Relaxed structures: KGaGeO4

A uniaxial stress strained KGaGeO4 along [110]. Positive strain is tensile. Indices refer to the conventional cell of the ordered crystal (I-4). The atoms and the rest of the lattice relaxed, so that the only stress is the imposed one.

KGaGeO4 (I-4), relaxed in r2SCAN (VASP):
{"group": "I-4", "cell": {"a": 5.521, "c": 22.66}, "sites": [["Ga", "2a", 0, 0, 0], ["Ga", "4f", 0, 0.5, 0.0831], ["Ge", "2d", 0, 0.5, 0.75], ["Ge", "4e", 0, 0, 0.3332], ["K", "2c", 0, 0.5, 0.25], ["K", "4f", 0, 0.5, 0.5721], ["O", "8g", 0.1114, 0.2471, 0.7113], ["O", "8g", 0.1204, 0.2538, 0.3661], ["O", "8g", 0.1279, 0.2518, 0.0427]]}

KGaGeO4 (I-4), relaxed in PBEsol (VASP):
{"group": "I-4", "cell": {"a": 5.512, "c": 22.601}, "sites": [["Ga", "2c", 0, 0.5, 0.25], ["Ga", "4e", 0, 0, 0.3329], ["Ge", "2a", 0, 0, 0], ["Ge", "4f", 0, 0.5, 0.5835], ["K", "2b", 0, 0, 0.5], ["K", "4e", 0, 0, 0.1783], ["O", "8g", 0.1156, 0.7473, 0.9612], ["O", "8g", 0.1238, 0.7542, 0.6162], ["O", "8g", 0.1302, 0.7521, 0.2925]]}

KGaGeO4 (I-4), -1% uniaxial strain along [110], relaxed in r2SCAN (VASP):
{"group": "C2", "cell": {"a": 7.73, "b": 22.757, "c": 5.5, "beta": 134.61}, "sites": [["Ga", "2a", 0, 0.4996, 0], ["Ga", "2a", 0, 0.8335, 0], ["Ga", "2b", 0, 0.4167, 0.5], ["Ge", "2a", 0, 0.1666, 0], ["Ge", "2b", 0, 0.0833, 0.5], ["Ge", "2b", 0, 0.7498, 0.5], ["K", "2a", 0, 0.3436, 0], ["K", "2a", 0, 0.6659, 0], ["K", "2a", 0, 0.9881, 0], ["O", "4c", 0.1119, 0.1282, 0.3643], ["O", "4c", 0.1218, 0.7829, 0.3668], ["O", "4c", 0.1293, 0.4596, 0.3767], ["O", "4c", 0.2466, 0.7057, 0.8585], ["O", "4c", 0.2467, 0.5507, 0.1258], ["O", "4c", 0.2489, 0.8743, 0.1207]]}

KGaGeO4 (I-4), -1% uniaxial strain along [110], relaxed in PBEsol (VASP):
{"group": "C2", "cell": {"a": 7.718, "b": 22.697, "c": 5.49, "beta": 134.6}, "sites": [["Ga", "2a", 0, 0.4994, 0], ["Ga", "2a", 0, 0.8337, 0], ["Ga", "2b", 0, 0.4167, 0.5], ["Ge", "2a", 0, 0.1666, 0], ["Ge", "2b", 0, 0.083, 0.5], ["Ge", "2b", 0, 0.75, 0.5], ["K", "2a", 0, 0.344, 0], ["K", "2a", 0, 0.6658, 0], ["K", "2a", 0, 0.9877, 0], ["O", "4c", 0.1162, 0.1281, 0.3685], ["O", "4c", 0.1252, 0.7831, 0.3699], ["O", "4c", 0.1315, 0.4594, 0.3785], ["O", "4c", 0.2464, 0.5506, 0.1219], ["O", "4c", 0.2467, 0.7058, 0.863], ["O", "4c", 0.2485, 0.8745, 0.1181]]}

KGaGeO4 (I-4), -2% uniaxial strain along [110], relaxed in r2SCAN (VASP):
{"group": "C2", "cell": {"a": 7.652, "b": 22.86, "c": 5.479, "beta": 134.2}, "sites": [["Ga", "2a", 0, 0.4994, 0], ["Ga", "2a", 0, 0.8334, 0], ["Ga", "2b", 0, 0.4167, 0.5], ["Ge", "2a", 0, 0.1665, 0], ["Ge", "2b", 0, 0.0832, 0.5], ["Ge", "2b", 0, 0.7498, 0.5], ["K", "2a", 0, 0.3425, 0], ["K", "2a", 0, 0.6651, 0], ["K", "2a", 0, 0.9874, 0], ["O", "4c", 0.1125, 0.1284, 0.3644], ["O", "4c", 0.123, 0.7831, 0.367], ["O", "4c", 0.1305, 0.4599, 0.3772], ["O", "4c", 0.246, 0.706, 0.8585], ["O", "4c", 0.2473, 0.5509, 0.1259], ["O", "4c", 0.2495, 0.8747, 0.1212]]}

KGaGeO4 (I-4), -2% uniaxial strain along [110], relaxed in PBEsol (VASP):
{"group": "C2", "cell": {"a": 7.64, "b": 22.809, "c": 5.469, "beta": 134.19}, "sites": [["Ga", "2a", 0, 0.4993, 0], ["Ga", "2a", 0, 0.8336, 0], ["Ga", "2b", 0, 0.4167, 0.5], ["Ge", "2a", 0, 0.1665, 0], ["Ge", "2b", 0, 0.0829, 0.5], ["Ge", "2b", 0, 0.75, 0.5], ["K", "2a", 0, 0.3429, 0], ["K", "2a", 0, 0.6649, 0], ["K", "2a", 0, 0.987, 0], ["O", "4c", 0.1166, 0.1283, 0.3685], ["O", "4c", 0.1263, 0.7833, 0.3699], ["O", "4c", 0.1327, 0.4598, 0.379], ["O", "4c", 0.2461, 0.7061, 0.8628], ["O", "4c", 0.247, 0.5508, 0.1221], ["O", "4c", 0.2491, 0.8749, 0.1187]]}

KGaGeO4 (I-4), -3% uniaxial strain along [110], relaxed in r2SCAN (VASP):
{"group": "C2", "cell": {"a": 7.573, "b": 22.966, "c": 5.457, "beta": 133.78}, "sites": [["Ga", "2a", 0, 0.4994, 0], ["Ga", "2a", 0, 0.8333, 0], ["Ga", "2b", 0, 0.4167, 0.5], ["Ge", "2a", 0, 0.1664, 0], ["Ge", "2b", 0, 0.083, 0.5], ["Ge", "2b", 0, 0.7497, 0.5], ["K", "2a", 0, 0.3412, 0], ["K", "2a", 0, 0.6641, 0], ["K", "2a", 0, 0.9867, 0], ["O", "4c", 0.1131, 0.1287, 0.3646], ["O", "4c", 0.1243, 0.7833, 0.367], ["O", "4c", 0.1316, 0.4603, 0.3776], ["O", "4c", 0.2456, 0.7063, 0.8586], ["O", "4c", 0.2479, 0.5511, 0.126], ["O", "4c", 0.2498, 0.375, 0.8781]]}

KGaGeO4 (I-4), -3% uniaxial strain along [110], relaxed in PBEsol (VASP):
{"group": "C2", "cell": {"a": 7.562, "b": 22.906, "c": 5.447, "beta": 133.75}, "sites": [["Ga", "2a", 0, 0.4992, 0], ["Ga", "2a", 0, 0.8336, 0], ["Ga", "2b", 0, 0.4168, 0.5], ["Ge", "2a", 0, 0.1664, 0], ["Ge", "2b", 0, 0.0827, 0.5], ["Ge", "2b", 0, 0.7499, 0.5], ["K", "2a", 0, 0.3415, 0], ["K", "2a", 0, 0.6637, 0], ["K", "2a", 0, 0.9862, 0], ["O", "4c", 0.1172, 0.1285, 0.3685], ["O", "4c", 0.1275, 0.7836, 0.3699], ["O", "4c", 0.1339, 0.4602, 0.3796], ["O", "4c", 0.2456, 0.7064, 0.8628], ["O", "4c", 0.2476, 0.551, 0.1223], ["O", "4c", 0.25, 0.8753, 0.1195]]}

KGaGeO4 (I-4), -3% uniaxial strain along [110], other dimensions held, relaxed in r2SCAN (VASP):
{"group": "C2", "cell": {"a": 7.573, "b": 22.659, "c": 5.439, "beta": 134.13}, "sites": [["Ga", "2a", 0, 0.4992, 0], ["Ga", "2a", 0, 0.8335, 0], ["Ga", "2b", 0, 0.4168, 0.5], ["Ge", "2a", 0, 0.1663, 0], ["Ge", "2b", 0, 0.0828, 0.5], ["Ge", "2b", 0, 0.75, 0.5], ["K", "2a", 0, 0.341, 0], ["K", "2a", 0, 0.6649, 0], ["K", "2a", 0, 0.9883, 0], ["O", "4c", 0.1177, 0.128, 0.3685], ["O", "4c", 0.1286, 0.783, 0.3711], ["O", "4c", 0.1362, 0.4597, 0.3816], ["O", "4c", 0.2465, 0.5511, 0.1195], ["O", "4c", 0.2469, 0.7065, 0.8641], ["O", "4c", 0.2488, 0.8752, 0.1152]]}

KGaGeO4 (I-4), -3% uniaxial strain along [110], other dimensions held, relaxed in PBEsol (VASP):
{"group": "C2", "cell": {"a": 7.562, "b": 22.601, "c": 5.43, "beta": 134.13}, "sites": [["Ga", "2a", 0, 0.4989, 0], ["Ga", "2a", 0, 0.8337, 0], ["Ga", "2b", 0, 0.4168, 0.5], ["Ge", "2a", 0, 0.1663, 0], ["Ge", "2b", 0, 0.0825, 0.5], ["Ge", "2b", 0, 0.7502, 0.5], ["K", "2a", 0, 0.3411, 0], ["K", "2a", 0, 0.6647, 0], ["K", "2a", 0, 0.988, 0], ["O", "4c", 0.1217, 0.1278, 0.3723], ["O", "4c", 0.1318, 0.7833, 0.374], ["O", "4c", 0.1385, 0.4596, 0.3837], ["O", "4c", 0.2461, 0.551, 0.1158], ["O", "4c", 0.2471, 0.7067, 0.8684], ["O", "4c", 0.2485, 0.8755, 0.1126]]}
